Relaxed structures: R-3m Y2C(0001) on R-3c Ga2O3(0001)

7 cells of Y2C(0001) on 4 of Ga2O3(0001), with [5-4-10] along [1-210]; the film is strained by +4.4% and +4.4% in the plane and −3.4% along its normal. The learned potential PET-MAD placed the film on the substrate, for up to three pairs of terminations. DFT then relaxed up to 6 Å on each side of the interface, with the rest of the substrate held and the rest of the film rigid, and the same atoms of each slab alone.

The interface (14 C, 64 Ga, 96 O and 28 Y atoms), relaxed in r2SCAN+rVV10:
202
Lattice="9.971 0 0 -4.9855 8.6351 0 0 0 40.32" pbc="T T F"
Ga 0 2.878 6.796
Ga 4.985 2.878 6.796
Ga -2.493 7.196 6.796
Ga 2.492 7.196 6.796
O 1.554 0.06 6.931
O 6.54 0.06 6.931
O 4.155 1.317 6.932
O 9.14 1.317 6.932
O 1.766 2.94 6.93
O 6.752 2.94 6.93
O -0.939 4.377 6.931
O 4.047 4.377 6.931
O 1.662 5.634 6.932
O 6.647 5.634 6.932
O -0.726 7.258 6.93
O 4.259 7.258 6.93
Ga 2.492 1.438 7.82
Ga 7.477 1.438 7.82
Ga -0.001 5.756 7.82
Ga 4.984 5.756 7.82
Ga -0.001 0 8.173
Ga 4.985 0 8.173
Ga -2.493 4.318 8.173
Ga 2.492 4.318 8.173
O 3.268 0.106 9.17
O 8.253 0.106 9.17
O 0.952 1.434 9.171
O 5.938 1.434 9.171
O 3.258 2.776 9.17
O 8.244 2.776 9.17
O 0.775 4.424 9.17
O 5.761 4.424 9.17
O -1.541 5.751 9.171
O 3.445 5.751 9.171
O 0.765 7.094 9.17
O 5.751 7.094 9.17
Ga -0.001 2.879 10.027
Ga 4.985 2.879 10.027
Ga -2.494 7.196 10.027
Ga 2.492 7.196 10.027
Ga 2.493 1.44 10.589
Ga 7.478 1.44 10.589
Ga 0 5.757 10.589
Ga 4.985 5.757 10.589
O -0.756 1.568 11.421
O 4.229 1.568 11.421
O 1.513 2.878 11.421
O 6.498 2.878 11.421
O -0.756 4.188 11.421
O 4.229 4.188 11.421
O -3.249 5.886 11.421
O 1.736 5.886 11.421
O -0.98 7.196 11.421
O 4.005 7.196 11.421
O -3.249 8.506 11.421
O 1.736 8.506 11.421
Ga 0 0 12.245
Ga 4.985 0 12.245
Ga -2.493 4.318 12.245
Ga 2.493 4.318 12.245
Ga 0 2.878 12.833
Ga 4.986 2.878 12.833
Ga -2.493 7.196 12.833
Ga 2.493 7.196 12.833
O 3.473 0 13.657
O 8.458 0 13.657
O 0.756 1.31 13.657
O 5.742 1.31 13.657
O -1.736 3.008 13.657
O 3.249 3.008 13.657
O 0.98 4.318 13.657
O 5.966 4.318 13.657
O -1.736 5.628 13.657
O 3.249 5.628 13.657
O -4.229 7.325 13.657
O 0.756 7.325 13.657
Ga 2.493 1.439 14.482
Ga 7.478 1.439 14.482
Ga 0 5.757 14.482
Ga 4.986 5.757 14.482
Ga 0 0 15.07
Ga 4.985 0 15.07
Ga -2.493 4.318 15.07
Ga 2.493 4.318 15.07
O 1.736 0.129 15.894
O 6.722 0.129 15.894
O 4.005 1.439 15.894
O 8.991 1.439 15.894
O 1.736 2.749 15.894
O 6.722 2.749 15.894
O -0.756 4.447 15.894
O 4.229 4.447 15.894
O 1.513 5.757 15.894
O 6.498 5.757 15.894
O -0.756 7.067 15.894
O 4.229 7.067 15.894
Ga 0 2.878 16.719
Ga 4.986 2.878 16.719
Ga -2.493 7.196 16.719
Ga 2.493 7.196 16.719
Ga 2.493 1.439 17.307
Ga 7.478 1.439 17.307
Ga 0 5.757 17.307
Ga 4.986 5.757 17.307
O 5.738 1.583 18.127
O 5.702 4.182 18.146
O 3.265 5.922 18.148
O -3.981 7.164 18.148
O 0.996 7.19 18.127
O -1.748 8.493 18.128
O 0.738 1.54 18.153
O -1.526 2.907 18.152
O 3.427 2.888 18.177
O 0.79 4.184 18.152
O -1.722 5.84 18.177
O 3.282 8.539 18.177
Ga 0.001 8.634 18.901
Ga 7.4 4.318 18.958
Ga 2.534 4.382 18.96
Ga 5.023 8.566 18.963
Ga 0.002 2.876 19.382
Ga 4.975 2.874 19.58
Ga -2.486 7.186 19.58
Ga 2.499 7.205 19.579
O 6.53 0.023 20.337
O 4.192 1.321 20.34
O -0.748 7.284 20.338
O 1.502 0.012 20.409
O 6.741 3.01 20.404
O 4.005 4.316 20.418
O 1.734 5.607 20.406
O 6.723 5.622 20.418
O 4.235 7.324 20.42
O -0.754 1.484 20.571
O 1.584 2.916 20.572
O -0.824 4.224 20.571
Ga 2.519 1.409 21.382
Ga 7.444 1.428 21.377
Ga 0.015 5.789 21.375
Ga 4.99 5.754 21.454
Ga 0.002 8.63 21.634
Ga -2.494 4.34 21.786
Ga 2.52 4.302 21.788
Ga 4.967 8.616 21.794
Ga -0.001 2.879 21.999
O 3.351 0.172 22.565
O 5.959 1.325 22.561
O 0.672 7.124 22.562
O 8.272 0.107 22.694
O 3.245 2.784 22.695
O 5.843 4.452 22.705
O -1.538 5.726 22.688
O 3.44 5.66 22.704
O 5.693 7.143 22.707
O 0.856 1.399 22.799
O 8.259 2.871 22.795
O 0.856 4.36 22.797
Ga 5.053 2.827 23.314
Ga 2.426 7.149 23.317
Ga -2.474 7.268 23.318
Y 6.97 0.82 24.768
Y 3.298 1.277 24.787
Y -0.249 6.477 24.766
Y 0.025 2.846 24.964
Y 6.585 4.291 25.098
Y 2.977 5.092 25.104
Y 5.459 7.808 25.107
C 0.02 8.61 26.1
C 1.345 1.181 26.23
C 7.888 2.531 26.225
C 0.802 4.832 26.225
C 4.264 3.754 26.517
C -2.892 6.066 26.519
C 3.676 7.337 26.526
Y 1.502 7.025 27.545
Y -2.097 8.114 27.547
Y 9.188 0.829 27.629
Y 5.639 2.046 27.553
Y 2.171 3.166 27.633
Y -1.32 4.552 27.628
Y 5.009 5.717 27.748
Y 1.449 1.175 30.907
Y 7.859 2.409 30.907
Y 4.298 3.642 30.907
Y 0.737 4.876 30.907
Y -2.824 6.109 30.907
Y 3.586 7.343 30.907
Y 0.025 8.576 30.907
C 9.278 0.764 32.273
C 5.717 1.998 32.273
C 2.156 3.232 32.273
C -1.405 4.465 32.273
C 5.005 5.699 32.273
C 1.444 6.932 32.273
C -2.118 8.166 32.273
Y 7.144 0.353 33.487
Y 3.583 1.587 33.487
Y 0.021 2.82 33.487
Y 6.431 4.054 33.487
Y 2.87 5.288 33.487
Y -0.691 6.521 33.487
Y -4.252 7.755 33.487

The strained slab of R-3m Y2C(0001) alone (14 C and 28 Y atoms), relaxed in r2SCAN+rVV10:
42
Lattice="9.971 0 0 -4.9855 8.6351 0 0 0 21.6" pbc="T T F"
Y 7.147 0.394 6.622
Y 3.586 1.627 6.622
Y 0.025 2.861 6.622
Y 6.435 4.095 6.622
Y 2.874 5.328 6.622
Y -0.687 6.562 6.622
Y -4.248 7.795 6.622
C 1.444 1.222 7.739
C 7.854 2.456 7.739
C 4.293 3.69 7.739
C 0.732 4.923 7.739
C -2.83 6.157 7.739
C 3.58 7.391 7.739
C 0.019 8.624 7.739
Y 9.282 0.798 9.207
Y 5.721 2.032 9.207
Y 2.159 3.266 9.207
Y -1.401 4.499 9.207
Y 5.008 5.733 9.207
Y 1.447 6.966 9.207
Y -2.114 8.2 9.207
Y 1.448 1.181 12.472
Y 7.858 2.415 12.472
Y 4.297 3.648 12.472
Y 0.736 4.882 12.472
Y -2.826 6.115 12.472
Y 3.584 7.349 12.472
Y 0.023 8.583 12.472
C 9.276 0.771 13.839
C 5.715 2.004 13.839
C 2.154 3.238 13.839
C -1.407 4.471 13.839
C 5.003 5.705 13.839
C 1.442 6.939 13.839
C -2.119 8.172 13.839
Y 7.142 0.36 15.053
Y 3.581 1.593 15.053
Y 0.02 2.827 15.053
Y 6.43 4.06 15.053
Y 2.869 5.294 15.053
Y -0.692 6.527 15.053
Y -4.253 7.761 15.053
